Relaxed crystal structures

MgSnI4 (C2/m), relaxed in vdW-DF-cx:
{"group": "C2/m", "cell": {"a": 15.626, "b": 4.275, "c": 7.614, "beta": 117.99}, "sites": [["Mg", "2a", 0, 0, 0], ["Sn", "2d", 0, 0.5, 0.5], ["I", "4i", 0.1295, 0, 0.8184], ["I", "4i", 0.376, 0, 0.7297]]}

Cs2SnI2Cl2 (I4/mmm), relaxed in vdW-DF-cx:
{"group": "I4/mmm", "cell": {"a": 5.56, "c": 18.831}, "sites": [["Sn", "2a", 0, 0, 0], ["Cl", "4c", 0, 0.5, 0], ["I", "4e", 0, 0, 0.1676], ["Cs", "4e", 0, 0, 0.3712]]}

Cs2SnO3 (Cmcm), relaxed in vdW-DF-cx:
{"group": "Cmcm", "cell": {"a": 11.168, "b": 7.718, "c": 5.828}, "sites": [["Sn", "4c", 0, 0.0845, 0.25], ["O", "4c", 0, 0.3377, 0.25], ["O", "8e", 0.1204, 0, 0], ["Cs", "8g", 0.1616, 0.6467, 0.25]]}

TiSnO3 (R-3), relaxed in vdW-DF-cx:
{"group": "R-3", "cell": {"a": 5.082, "c": 20.378}, "sites": [["Sn", "6c", 0, 0, 0.392], ["Ti", "6c", 0, 0, 0.1705], ["O", "18f", 0.3346, 0.0245, 0.2192]]}

Cs2SnO2 (P21/m), relaxed in vdW-DF-cx:
{"group": "P2_1/m", "cell": {"a": 6.231, "b": 6.212, "c": 7.764, "beta": 112.16}, "sites": [["Cs", "2e", 0.0886, 0.25, 0.6836], ["Cs", "2e", 0.3775, 0.25, 0.2914], ["Sn", "2e", 0.7767, 0.25, 0.0091], ["O", "2a", 0, 0, 0], ["O", "2e", 0.8529, 0.25, 0.2829]]}

ThSn2O4 (I4/mmm), relaxed in vdW-DF-cx:
{"group": "I4/mmm", "cell": {"a": 3.92, "c": 14.863}, "sites": [["Th", "2a", 0, 0, 0], ["O", "8g", 0, 0.5, 0.0942], ["Sn", "4e", 0, 0, 0.3311]]}

HfSnO3 (R-3), relaxed in vdW-DF-cx:
{"group": "R-3", "cell": {"a": 5.402, "c": 20.157}, "sites": [["Sn", "6c", 0, 0, 0.3908], ["Hf", "6c", 0, 0, 0.1672], ["O", "18f", 0.3344, 0.0137, 0.2216]]}

SnGeO3 (R-3), relaxed in vdW-DF-cx:
{"group": "R-3", "cell": {"a": 4.968, "c": 20.745}, "sites": [["Sn", "6c", 0, 0, 0.3939], ["Ge", "6c", 0, 0, 0.1668], ["O", "18f", 0.3339, 0.0326, 0.2174]]}

BaSnS2 (P21/m), relaxed in vdW-DF-cx:
{"group": "P2_1/m", "cell": {"a": 4.473, "b": 4.287, "c": 11.909, "beta": 96.78}, "sites": [["Ba", "2e", 0.2941, 0.25, 0.1395], ["S", "2e", 0.7955, 0.75, 0.1266], ["Sn", "2e", 0.7621, 0.75, 0.3738], ["S", "2e", 0.1264, 0.25, 0.3874]]}

Na2SnO2 (C2/m), relaxed in vdW-DF-cx:
{"group": "C2/m", "cell": {"a": 11.888, "b": 3.295, "c": 8.593, "beta": 80.94}, "sites": [["Sn", "4i", 0.3881, 0, 0.3276], ["O", "4i", 0.2761, 0, 0.1739], ["O", "4i", 0.49, 0.5, 0.2189], ["Na", "4i", 0.3645, 0.5, 0.0087], ["Na", "4i", 0.1495, 0.5, 0.289]]}

Tl2SnO3 (C2/m), relaxed in vdW-DF-cx:
{"group": "C2/m", "cell": {"a": 13.664, "b": 3.708, "c": 10.923, "beta": 56.42}, "sites": [["Sn", "4i", 0.1601, 0, 0.1552], ["O", "4i", 0.1713, 0.5, 0.0622], ["O", "4i", 0.2268, 0, 0.2747], ["O", "4i", -0.013, 0, 0.2979], ["Tl", "4i", 0.3814, 0.5, 0.164], ["Tl", "4i", 0.3692, 0, 0.4736]]}

Rb2Sn2O3 (R-3m), relaxed in vdW-DF-cx:
{"group": "R-3m", "cell": {"a": 6.12, "c": 14.864}, "sites": [["Rb", "3a", 0, 0, 0], ["Rb", "3b", 0, 0, 0.5], ["Sn", "6c", 0, 0, 0.2619], ["O", "9e", 0.5, 0, 0]]}
